Relaxed structures from a DFT study of interstitial Cu at the I1 stacking fault on (0001) in InN (P63mc)

They can include metastable forms and reference structures, such as a clean host or a free molecule. Learned potentials proposed many of the starting structures, and made any amorphous part.

A guest at one site (CuIn108N108, charge +1), relaxed in r2SCAN:
217
Lattice="10.6427 -6.1446 0 0 12.2892 0 -1.7738 1.0241 25.7689" pbc="T T T"
Cu 3.548 4.092 1.673
N 3.549 -0.064 2.144
N -0.05 6.17 2.144
N 7.148 6.17 2.144
N 8.889 -3.06 2.15
N 0.025 0.003 2.15
N 7.072 0.004 2.151
N 1.808 3.087 2.154
N 5.289 3.087 2.154
N 8.851 3.084 2.15
N 3.549 6.102 2.154
N 1.77 9.188 2.151
N 5.327 9.188 2.15
In 0.006 2.046 2.846
In 7.092 2.046 2.846
In 3.549 8.183 2.846
In 7.121 -4.079 2.855
In 5.329 -1.06 2.855
In 8.839 -1.018 2.855
In 8.901 5.126 2.855
In -0.023 8.21 2.855
In 1.769 11.229 2.855
In 3.549 1.889 2.962
In 1.641 5.194 2.962
In 5.457 5.193 2.962
N 7.104 -4.099 5.022
N 5.32 -1.036 5.022
N 8.865 -1.023 5.021
N 0.009 2.048 5.011
N 7.089 2.048 5.011
N 8.876 5.122 5.022
N -0.007 8.19 5.022
N 3.549 8.18 5.011
N 1.777 11.253 5.022
N 3.549 2.024 5.085
N 1.757 5.126 5.085
N 5.34 5.126 5.085
In 8.876 -3.07 5.723
In 0.01 -0.002 5.723
In 7.088 -0.003 5.723
In 1.767 3.064 5.748
In 5.33 3.064 5.748
In 8.864 3.075 5.723
In 3.549 6.149 5.748
In 1.772 9.204 5.723
In 5.325 9.204 5.723
In 3.549 -0.04 5.761
In -0.03 6.158 5.761
In 7.127 6.158 5.761
N 8.873 -3.075 7.886
N 0.004 -0.003 7.886
N 3.549 -0.012 7.912
N 7.094 -0.003 7.886
N 1.774 3.068 7.903
N 5.323 3.067 7.903
N 8.868 3.069 7.886
N -0.006 6.144 7.912
N 3.549 6.141 7.903
N 7.103 6.144 7.912
N 1.775 9.21 7.886
N 5.323 9.21 7.886
In 7.099 -4.094 8.596
In 5.327 -1.034 8.596
In 8.863 -1.03 8.596
In -0.001 2.042 8.596
In 3.549 2.041 8.597
In 7.099 2.042 8.596
In 1.773 5.118 8.597
In 5.325 5.118 8.597
In 8.877 5.115 8.596
In -0.001 8.195 8.596
In 3.549 8.192 8.596
In 1.77 11.255 8.596
N 7.097 -4.098 10.757
N 5.325 -1.03 10.757
N 8.868 -1.029 10.757
N 0 2.043 10.757
N 3.549 2.043 10.758
N 7.098 2.043 10.757
N 1.775 5.117 10.758
N 5.323 5.117 10.758
N 8.873 5.115 10.757
N 0.001 8.191 10.757
N 3.549 8.19 10.757
N 1.773 11.259 10.757
In 8.871 -3.076 11.457
In 3.549 -0.006 11.452
In 7.096 -0.004 11.457
In 1.775 3.068 11.454
In 5.323 3.068 11.454
In 8.87 3.068 11.457
In 0 6.141 11.453
In 3.549 6.141 11.454
In 7.098 6.141 11.452
In 1.775 9.212 11.457
In 5.323 9.212 11.457
In 0.002 12.285 11.457
N 8.871 -3.076 13.626
N 3.549 -0.005 13.623
N 7.096 -0.004 13.626
N 1.775 3.068 13.625
N 5.322 3.068 13.624
N 8.87 3.068 13.626
N 0.001 6.14 13.624
N 3.548 6.14 13.625
N 7.097 6.141 13.623
N 1.775 9.212 13.626
N 5.323 9.212 13.626
N 0.002 12.285 13.626
In 7.096 -2.053 14.322
In 1.776 1.02 14.321
In 5.322 1.02 14.32
In 8.87 1.019 14.322
In 0.002 4.093 14.322
In 3.549 4.092 14.321
In 7.096 4.092 14.32
In 1.775 7.163 14.322
In 5.322 7.163 14.321
In 8.87 7.164 14.321
In 0.001 10.236 14.322
In 3.548 10.237 14.321
N 7.096 -2.053 16.488
N 1.775 1.02 16.488
N 5.322 1.02 16.487
N 8.87 1.019 16.489
N 0.001 4.092 16.49
N 3.549 4.092 16.489
N 7.096 4.092 16.487
N 1.775 7.164 16.49
N 5.322 7.164 16.488
N 8.87 7.164 16.488
N 0.001 10.236 16.488
N 3.548 10.236 16.488
In 8.87 -3.077 17.175
In 3.549 -0.005 17.173
In 7.096 -0.005 17.172
In 1.775 3.068 17.175
In 5.323 3.067 17.174
In 8.87 3.068 17.172
In 0.001 6.14 17.176
In 3.549 6.14 17.175
In 7.096 6.14 17.173
In 1.775 9.213 17.175
In 5.322 9.212 17.172
In 0.001 12.285 17.172
N 8.869 -3.078 19.345
N 3.549 -0.005 19.342
N 7.095 -0.005 19.342
N 1.775 3.067 19.347
N 5.324 3.067 19.345
N 8.87 3.069 19.342
N 0 6.141 19.348
N 3.55 6.14 19.347
N 7.097 6.14 19.342
N 1.775 9.214 19.345
N 5.323 9.213 19.342
N 0.001 12.284 19.342
In 7.095 -2.052 20.026
In 1.775 1.016 20.024
In 5.322 1.018 20.026
In 8.866 1.022 20.024
In -0.001 4.091 20.025
In 3.55 4.091 20.025
In 7.098 4.093 20.026
In 1.775 7.166 20.025
In 5.326 7.166 20.024
In 8.87 7.162 20.026
In -0.001 10.237 20.026
In 3.55 10.237 20.026
N 3.552 -2.051 22.199
N 7.093 -2.051 22.199
N 1.775 1.012 22.196
N 5.322 1.016 22.199
N 8.863 1.023 22.196
N -0.003 4.09 22.201
N 3.552 4.09 22.201
N 7.099 4.094 22.199
N 1.775 7.168 22.201
N 5.329 7.168 22.196
N 8.87 7.16 22.199
N -0.002 10.238 22.199
In 8.861 -3.082 22.87
In 3.55 -0.005 22.883
In 7.095 -0.005 22.883
In 1.775 3.061 22.863
In 5.331 3.063 22.87
In 8.87 3.069 22.883
In -0.005 6.144 22.863
In 3.555 6.144 22.863
In 7.097 6.14 22.883
In 1.775 9.222 22.87
In 5.323 9.213 22.883
In 0 12.284 22.883
N 8.852 -3.087 25.049
N 1.775 3.056 25.04
N 5.341 3.057 25.049
N -0.009 6.146 25.04
N 3.559 6.146 25.041
N 1.775 9.233 25.049
N 3.549 -0.006 25.059
N 7.095 -0.004 25.059
N 8.869 3.069 25.059
N 7.098 6.14 25.059
N 5.323 9.214 25.059
N 0.001 12.283 25.059
In 3.555 -2.051 25.745
In 7.091 -2.048 25.745
In 1.775 1.013 25.738
In 5.321 1.013 25.745
In 8.865 1.023 25.738
In -0.027 4.076 25.682
In 3.577 4.076 25.682
In 7.101 4.096 25.745
In 1.775 7.196 25.682
In 5.328 7.167 25.739
In -0.005 10.238 25.745
In -1.771 13.302 25.745

A guest at one site (CuIn108N108, charge +1), relaxed in r2SCAN:
217
Lattice="10.6427 -6.1446 0 0 12.2892 0 -1.7738 1.0241 25.7689" pbc="T T T"
In 3.547 -0.037 0.011
In 5.354 3.094 0.011
Cu 2.714 2.529 0.906
N 8.911 -3.096 2.141
N 0.03 -0.011 2.138
N 0.044 6.123 2.141
N 3.574 6.127 2.138
N 3.605 -0.029 2.195
N 7.136 -0.022 2.163
N 5.378 3.04 2.195
N 8.914 3.061 2.157
N 7.118 6.124 2.152
N 1.805 9.211 2.152
N 5.356 9.187 2.157
N 1.897 3.003 2.461
In 5.376 -1.07 2.873
In 1.803 -1.033 2.865
In 8.913 -1.048 2.853
In 0.038 2.023 2.868
In 7.164 2.027 2.874
In 1.816 5.103 2.868
In 5.345 5.103 2.865
In 8.899 5.11 2.852
In 0.041 8.176 2.855
In 3.573 8.175 2.852
In 7.132 8.169 2.855
In 3.736 1.942 3.125
N 7.128 -4.111 5.019
N 1.802 -1.038 5.031
N 5.358 -1.047 5.038
N 8.9 -1.04 5.018
N 0.02 2.028 5.039
N 7.135 2.031 5.039
N 1.803 5.117 5.039
N 5.349 5.106 5.032
N 8.9 5.106 5.019
N 0.031 8.175 5.019
N 3.577 8.176 5.019
N 3.622 2.007 5.22
In 8.896 -3.086 5.727
In 0.026 -0.015 5.733
In 7.13 -0.018 5.731
In 1.793 3.063 5.719
In 8.91 3.061 5.725
In 0.027 6.131 5.727
In 3.576 6.132 5.733
In 7.128 6.133 5.72
In 1.802 9.197 5.72
In 5.354 9.19 5.725
In 3.582 -0.071 5.793
In 5.402 3.082 5.794
N 5.345 -3.086 7.891
N 8.889 -3.081 7.892
N 0.021 -0.013 7.897
N 3.569 -0.03 7.942
N 7.119 -0.012 7.896
N 1.792 3.064 7.891
N 5.36 3.072 7.943
N 8.895 3.062 7.891
N 0.019 6.134 7.892
N 3.571 6.136 7.897
N 7.119 6.136 7.886
N 1.795 9.204 7.886
In 7.119 -4.107 8.584
In 5.355 -1.044 8.602
In 8.892 -1.035 8.589
In 0.021 2.039 8.582
In 3.566 2.04 8.576
In 7.131 2.032 8.602
In 1.794 5.11 8.582
In 5.346 5.126 8.601
In 8.888 5.11 8.586
In 0.023 8.18 8.584
In 3.568 8.184 8.585
In 1.783 11.244 8.601
N 0.011 2.044 10.75
N 3.556 2.046 10.746
N 1.785 5.117 10.75
N 7.11 -4.1 10.751
N 5.338 -1.03 10.764
N 8.882 -1.029 10.755
N 7.11 2.04 10.764
N 5.334 5.124 10.763
N 8.881 5.114 10.752
N 0.013 8.185 10.751
N 3.561 8.189 10.752
N 1.779 11.256 10.763
In 5.335 -3.079 11.444
In 8.882 -3.077 11.445
In 0.008 -0.001 11.445
In 3.556 -0.002 11.433
In 1.784 3.069 11.44
In 5.33 3.069 11.433
In 8.883 3.067 11.444
In 0.013 6.138 11.445
In 3.555 6.141 11.445
In 7.111 6.143 11.446
In 1.785 9.207 11.446
In 7.111 -0.007 11.454
N 5.324 -3.07 13.618
N 8.872 -3.069 13.622
N 0 0.008 13.621
N 3.543 0.005 13.609
N 7.099 0 13.63
N 1.769 3.077 13.617
N 5.316 3.076 13.609
N 8.87 3.072 13.618
N 0.001 6.143 13.622
N 3.543 6.144 13.621
N 7.101 6.149 13.619
N 1.775 9.213 13.619
In 8.87 -5.114 14.315
In 7.098 -2.051 14.312
In 3.547 -2.042 14.295
In 1.775 1.032 14.309
In 5.317 1.029 14.294
In 8.874 1.026 14.312
In 0 4.098 14.318
In 3.543 4.095 14.309
In 7.091 4.097 14.295
In 1.77 7.168 14.315
In 5.319 7.169 14.295
In 0 10.246 14.295
N 8.86 -5.108 16.491
N 3.536 -2.034 16.463
N 7.089 -2.048 16.487
N 1.766 1.043 16.483
N 5.305 1.035 16.462
N 8.867 1.032 16.487
N -0.011 4.105 16.496
N 3.529 4.096 16.483
N 7.079 4.102 16.463
N 1.76 7.173 16.491
N 5.309 7.174 16.461
N -0.01 10.252 16.461
In -0.003 0.005 17.146
In 7.076 0.013 17.13
In 8.858 3.092 17.14
In 3.544 6.148 17.146
In 7.077 6.148 17.14
In 1.763 9.234 17.14
In 5.3 9.219 17.14
In 8.862 -3.063 17.181
In 3.539 0.01 17.153
In 1.758 3.083 17.185
In 5.31 3.078 17.153
In -0.01 6.149 17.181
N -0.004 0.001 19.315
N 3.53 0.016 19.325
N 7.056 0.025 19.296
N 5.3 3.082 19.325
N 8.847 3.109 19.308
N 7.063 6.15 19.308
N 3.547 6.15 19.315
N 1.755 9.245 19.308
N 5.281 9.22 19.308
N 8.85 -3.059 19.378
N 1.74 3.094 19.379
N -0.019 6.158 19.378
In 3.524 -2.03 20.009
In 7.036 -2.018 19.957
In 1.756 1.024 20.01
In 5.294 1.042 20.018
In 8.815 1.063 19.957
In 3.541 4.115 20.01
In 7.069 4.11 20.009
In 8.85 7.139 19.963
In 1.792 7.203 19.963
In 5.309 7.183 20.013
In -0.017 10.248 20.013
In -0.029 4.115 20.065
N 6.995 -2.004 22.12
N 8.783 1.092 22.12
N 8.841 7.098 22.129
N 1.823 7.231 22.129
N 3.518 -2.018 22.179
N 1.755 1.024 22.189
N 5.293 1.042 22.19
N 3.54 4.116 22.189
N 7.055 4.11 22.179
N 5.306 7.186 22.186
N -0.021 10.248 22.186
N -0.069 4.138 22.362
In 8.68 -3.158 22.681
In -0.018 6.355 22.681
In 1.803 3.057 22.818
In 3.538 0.011 22.892
In 7.067 0.018 22.869
In 5.308 3.078 22.893
In 8.831 3.116 22.879
In 7.057 6.138 22.889
In 3.539 6.161 22.885
In 5.266 9.231 22.879
In 1.762 9.256 22.889
In -0.017 12.292 22.885
In -0.295 4.269 24.803
N 8.678 -3.132 24.869
N -0.042 6.343 24.869
N 7.093 0.003 25.04
N 1.759 3.082 25.038
N 8.846 3.11 25.045
N 5.279 9.22 25.045
N -0.004 0.009 25.054
N 3.546 0.005 25.063
N 5.318 3.075 25.064
N 3.539 6.146 25.054
N 7.086 6.157 25.055
N 1.76 9.221 25.055
In 8.869 -5.105 25.743
In 7.037 -2.041 25.749
In 8.836 1.074 25.749
In 1.762 7.164 25.743
In 5.32 1.027 25.766
In 7.087 4.119 25.764
In 5.315 7.18 25.755
In -0.011 10.244 25.755
In 3.526 10.24 25.764

A guest at one site (CuIn108N108, charge +1), relaxed in r2SCAN:
217
Lattice="10.6427 -6.1446 0 0 12.2892 0 -1.7738 1.0241 25.7689" pbc="T T T"
Cu 1.774 1.024 1.668
N 8.818 -3.042 2.139
N 0.034 0.019 2.149
N 3.515 0.019 2.149
N 7.077 0.017 2.145
N 1.774 3.034 2.149
N 5.373 3.102 2.139
N 8.893 3.08 2.145
N -0.005 6.12 2.145
N 3.553 6.12 2.145
N 7.114 6.161 2.145
N 1.774 9.158 2.139
N 5.298 9.225 2.145
In 5.317 -1.021 2.84
In 1.774 5.115 2.84
In 8.874 5.123 2.84
In 8.845 -1.002 2.85
In 7.126 2.059 2.85
In 5.346 5.142 2.85
In -0.006 8.161 2.85
In 3.554 8.161 2.85
In 7.065 8.203 2.85
In -0.134 2.126 2.957
In 3.682 2.126 2.957
In 1.774 11.11 2.957
N 7.09 -4.09 5.016
N 5.314 -1.019 5.005
N 8.862 -1.022 5.016
N 7.101 2.054 5.016
N 1.774 5.112 5.005
N 5.33 5.123 5.016
N 8.877 5.125 5.005
N 0.003 8.185 5.016
N 3.546 8.185 5.016
N -0.017 2.059 5.079
N 3.566 2.059 5.079
N 1.774 11.245 5.079
In 3.556 -0.004 5.743
In 7.09 0.007 5.718
In 1.774 3.081 5.743
In 8.878 3.075 5.718
In -0.002 6.136 5.718
In 3.551 6.136 5.718
In 7.102 6.151 5.718
In 5.313 9.219 5.718
In -0.007 12.285 5.743
In 8.838 -3.054 5.756
In 5.353 3.09 5.756
In 1.774 9.181 5.756
N 5.319 -3.07 7.881
N 8.863 -3.068 7.907
N 0 0 7.898
N 3.549 0 7.898
N 7.093 0.002 7.881
N 1.774 3.074 7.898
N 5.329 3.076 7.907
N 8.872 3.074 7.881
N 0.001 6.142 7.881
N 3.548 6.142 7.881
N 7.098 6.146 7.881
N 1.774 9.209 7.907
In 5.325 -1.025 8.591
In 8.867 -1.017 8.591
In -0.002 2.05 8.592
In 3.55 2.05 8.592
In 7.103 2.047 8.591
In 1.774 5.124 8.591
In 5.324 5.128 8.591
In 8.867 5.119 8.591
In -0.004 8.188 8.591
In 3.553 8.188 8.591
In 7.089 8.192 8.591
In 1.774 11.263 8.592
N 7.094 -4.097 10.752
N 1.774 -1.024 10.753
N 5.323 -1.024 10.752
N 8.869 -1.022 10.752
N 0 2.049 10.753
N 3.549 2.049 10.753
N 7.098 2.048 10.752
N 1.775 5.122 10.752
N 5.323 5.123 10.752
N 8.869 5.12 10.752
N -0.001 8.191 10.752
N 3.55 8.192 10.752
In 8.868 -3.071 11.447
In 0 0 11.449
In 3.548 0 11.448
In 1.774 3.073 11.449
In 5.323 3.073 11.446
In 1.774 9.216 11.446
In 5.322 -3.072 11.451
In 7.095 0.001 11.451
In 8.87 3.073 11.451
In 0 6.144 11.451
In 3.548 6.144 11.451
In 7.096 6.145 11.451
N 5.322 -3.072 13.621
N 8.869 -3.072 13.619
N 0 0 13.62
N 3.548 0 13.619
N 7.095 0 13.621
N 1.774 3.072 13.62
N 5.322 3.073 13.618
N 8.87 3.073 13.621
N 0 6.144 13.621
N 3.548 6.144 13.621
N 7.096 6.145 13.621
N 1.774 9.216 13.618
In 8.87 -5.12 14.317
In 3.547 -2.048 14.315
In 7.096 -2.048 14.316
In 1.774 1.024 14.316
In 5.321 1.025 14.315
In 8.869 1.024 14.316
In 0 4.096 14.317
In 3.548 4.096 14.315
In 7.095 4.097 14.316
In 1.774 7.169 14.316
In 5.322 7.169 14.316
In 0.001 10.241 14.315
N 8.869 -5.12 16.485
N 3.548 -2.048 16.482
N 7.096 -2.048 16.483
N 1.774 1.024 16.484
N 5.321 1.024 16.482
N 8.87 1.024 16.483
N 0 4.096 16.485
N 3.548 4.096 16.483
N 7.095 4.097 16.482
N 1.774 7.169 16.482
N 5.322 7.168 16.483
N 0.001 10.241 16.483
In 5.321 -3.072 17.167
In 8.869 -3.072 17.171
In 0.001 0 17.17
In 3.548 0 17.169
In 7.095 0.001 17.167
In 1.774 3.072 17.17
In 5.322 3.072 17.167
In 8.869 3.072 17.167
In 0 6.145 17.169
In 3.548 6.145 17.167
In 7.095 6.144 17.169
In 1.774 9.217 17.167
N 5.321 -3.072 19.337
N 8.869 -3.072 19.342
N 0.001 -0.001 19.342
N 3.549 -0.001 19.34
N 7.095 0.001 19.337
N 1.775 3.073 19.342
N 5.323 3.072 19.337
N 8.869 3.072 19.337
N 0 6.146 19.34
N 3.548 6.145 19.337
N 7.094 6.144 19.34
N 1.775 9.216 19.337
In 7.092 -2.046 20.019
In 1.776 1.023 20.02
In 5.323 1.025 20.02
In 8.868 1.025 20.02
In 0 4.098 20.02
In 3.551 4.098 20.019
In 7.096 4.095 20.02
In 1.776 7.169 20.02
In 5.32 7.17 20.02
In 8.868 7.168 20.02
In 0 10.237 20.019
In 3.548 10.239 20.02
N 7.089 -2.044 22.191
N 1.778 1.022 22.196
N 5.325 1.026 22.193
N 8.866 1.026 22.193
N 0 4.101 22.196
N 3.554 4.1 22.191
N 7.096 4.093 22.193
N 1.777 7.17 22.193
N 5.319 7.171 22.193
N 8.866 7.167 22.196
N 0 10.233 22.191
N 3.548 10.237 22.193
In 5.321 -3.073 22.878
In 8.863 -3.069 22.857
In 3.557 -0.005 22.865
In 7.095 0.001 22.878
In 1.78 3.076 22.858
In 5.323 3.072 22.878
In 8.868 3.072 22.878
In 3.548 6.146 22.878
In 7.087 6.14 22.864
In 0 6.155 22.864
In 1.775 9.216 22.878
In 0.001 12.282 22.858
N 8.859 -3.066 25.035
N 3.566 -0.01 25.044
N 1.785 3.078 25.035
N 7.077 6.134 25.044
N 0.001 6.166 25.044
N 0.001 12.277 25.035
N 5.32 -3.072 25.054
N 7.095 0.001 25.054
N 5.323 3.073 25.054
N 8.869 3.071 25.054
N 3.549 6.146 25.054
N 1.775 9.216 25.054
In 7.09 -2.045 25.733
In 1.802 1.008 25.676
In 5.327 1.029 25.74
In 8.863 1.026 25.74
In 0 4.129 25.676
In 3.553 4.1 25.733
In 7.097 4.09 25.74
In 1.78 7.171 25.74
In 5.317 7.173 25.74
In 8.841 7.153 25.676
In 0 10.235 25.733
In 3.547 10.235 25.74

A guest at one site (CuIn108N108, charge +1), relaxed in r2SCAN:
217
Lattice="10.6427 -6.1446 0 0 12.2892 0 -1.7738 1.0241 25.7689" pbc="T T T"
In 3.681 -0.077 0.094
In 1.774 3.228 0.094
In 10.508 6.068 0.094
N 8.877 -3.076 2.143
N 5.314 3.068 2.143
N 1.774 9.226 2.143
N 5.329 -3.074 2.154
N 3.565 -0.01 2.217
N 7.101 -0.005 2.154
N 1.774 3.093 2.217
N 8.861 3.071 2.154
N 7.089 6.139 2.154
N 0.002 6.153 2.154
N 3.545 6.153 2.154
N -0.018 12.28 2.216
In 5.352 -1.041 2.893
In 8.878 -1.026 2.855
In 7.089 2.042 2.856
In -0.007 2.053 2.88
In 3.555 2.053 2.88
In 5.313 5.119 2.856
In 8.838 5.103 2.893
In 1.774 5.157 2.893
In -0.003 8.202 2.855
In 3.55 8.202 2.856
In 7.101 8.187 2.855
In 1.774 11.257 2.88
N 7.098 -4.097 5.019
N 1.774 -1.024 5.035
N 5.328 -1.027 5.045
N 8.872 -1.025 5.019
N 0 2.049 5.035
N 3.549 2.049 5.036
N 7.093 2.047 5.019
N 1.774 5.129 5.045
N 5.319 5.12 5.019
N 8.863 5.117 5.045
N 0 8.196 5.019
N 3.548 8.196 5.019
In 8.866 -3.07 5.728
In 3.55 -0.001 5.729
In 7.103 0.002 5.728
In 1.774 3.075 5.729
In 5.324 3.074 5.728
In 8.867 3.066 5.728
In 7.088 6.147 5.728
In -0.005 6.15 5.728
In 3.553 6.15 5.728
In 1.774 9.214 5.728
In 5.324 9.21 5.728
In -0.002 12.288 5.729
N 8.868 -3.071 7.89
N 0 0 7.891
N 3.548 0 7.891
N 7.098 0.001 7.89
N 1.774 3.073 7.891
N 5.323 3.073 7.89
N 8.869 3.07 7.89
N -0.002 6.146 7.89
N 3.549 6.146 7.89
N 7.093 6.146 7.89
N 1.774 9.216 7.89
N 5.322 9.215 7.89
In 7.096 -4.096 8.587
In 1.774 -1.024 8.583
In 5.323 -1.024 8.581
In 8.87 -1.024 8.587
In 0 2.049 8.584
In 3.548 2.049 8.583
In 7.095 2.048 8.586
In 1.774 5.122 8.582
In 5.321 5.121 8.586
In 8.868 5.12 8.582
In 0 8.193 8.586
In 3.548 8.194 8.586
N 1.774 -1.024 10.748
N 5.322 -1.024 10.746
N 0 2.049 10.749
N 3.548 2.049 10.748
N 7.095 2.048 10.75
N 1.774 5.121 10.747
N 5.322 5.121 10.75
N 8.869 5.121 10.747
N 0 8.193 10.75
N 3.548 8.193 10.75
N 7.096 -4.096 10.75
N 8.869 -1.024 10.75
In 5.322 -3.071 11.441
In 8.87 -3.072 11.444
In 0 0 11.441
In 3.548 0 11.44
In 7.095 0 11.441
In 1.774 3.073 11.441
In 5.321 3.072 11.442
In 8.869 3.073 11.441
In 0.001 6.144 11.442
In 3.547 6.145 11.441
In 7.096 6.145 11.442
In 1.774 9.218 11.442
N 5.321 -3.072 13.614
N 8.869 -3.072 13.618
N 0 0 13.616
N 3.547 0 13.614
N 7.095 0 13.614
N 1.774 3.073 13.616
N 5.321 3.073 13.615
N 8.869 3.073 13.614
N 0 6.144 13.615
N 3.547 6.144 13.614
N 7.096 6.145 13.615
N 1.773 9.217 13.615
In 8.869 -5.121 14.309
In 3.547 -2.048 14.305
In 7.094 -2.048 14.308
In 1.774 1.024 14.308
In 5.321 1.024 14.305
In 8.868 1.024 14.305
In 0 4.096 14.309
In 3.548 4.097 14.308
In 7.095 4.096 14.306
In 1.774 7.169 14.306
In 5.321 7.169 14.305
In 0 10.241 14.308
N 3.547 -2.049 16.474
N 7.093 -2.047 16.478
N 1.774 1.024 16.479
N 5.321 1.024 16.474
N 8.868 1.025 16.474
N 0 4.097 16.48
N 3.548 4.097 16.478
N 7.094 4.095 16.475
N 1.774 7.169 16.475
N 5.32 7.169 16.474
N 8.868 7.168 16.48
N -0.001 10.239 16.478
In 8.867 -3.071 17.158
In 3.55 -0.002 17.156
In 7.095 0.002 17.158
In 1.775 3.073 17.158
In 5.322 3.071 17.158
In 8.867 3.072 17.158
In -0.001 6.149 17.157
In 3.547 6.146 17.158
In 7.091 6.143 17.157
In 1.775 9.216 17.158
In 5.319 9.216 17.158
In 0 12.287 17.158
N 8.865 -3.07 19.334
N 3.554 -0.004 19.329
N 7.095 0.004 19.331
N 1.777 3.075 19.334
N 5.324 3.07 19.331
N 8.865 3.071 19.331
N 3.547 6.148 19.331
N 7.088 6.141 19.329
N -0.001 6.152 19.329
N 1.777 9.215 19.331
N 5.318 9.215 19.331
N 0 12.285 19.334
In 7.086 -2.043 20.002
In 1.779 1.021 19.995
In 5.322 1.025 20.016
In 8.867 1.025 20.016
In -0.001 4.104 19.995
In 3.556 4.101 20.002
In 7.094 4.095 20.016
In 1.774 7.169 20.016
In 5.32 7.169 20.016
In 8.862 7.165 19.995
In -0.001 10.231 20.002
In 3.547 10.24 20.016
N 3.548 -2.049 22.191
N 7.076 -2.037 22.181
N 1.784 1.018 22.173
N 5.322 1.024 22.191
N 8.868 1.026 22.191
N -0.001 4.109 22.173
N 3.565 4.107 22.181
N 7.094 4.095 22.191
N 1.774 7.17 22.191
N 5.319 7.169 22.191
N 8.858 7.163 22.173
N -0.001 10.22 22.182
In 8.84 -3.056 22.814
In 1.801 3.089 22.814
In 0 12.257 22.814
In 3.552 -0.003 22.871
In 7.096 0.007 22.877
In 5.326 3.068 22.877
In 8.862 3.071 22.877
In 7.089 6.142 22.871
In -0.001 6.151 22.871
In 3.546 6.151 22.878
In 1.779 9.215 22.877
In 5.316 9.213 22.877
Cu 0 2.049 24.575
N 3.599 -0.029 25.046
N 7.043 6.115 25.046
N 0 6.205 25.046
N 8.902 -3.091 25.055
N 0 0.039 25.055
N 7.119 -0.007 25.052
N 1.74 3.054 25.055
N 5.302 3.056 25.052
N 8.864 3.097 25.052
N 3.524 6.137 25.052
N 1.779 9.242 25.052
N 5.34 9.201 25.052
In 7.1 -2.05 25.747
In 3.543 4.094 25.747
In 0 10.247 25.747
In 5.352 1.014 25.757
In 8.862 1.056 25.757
In 7.071 4.075 25.757
In 1.78 7.201 25.757
In 5.29 7.159 25.757
In 3.572 10.22 25.757
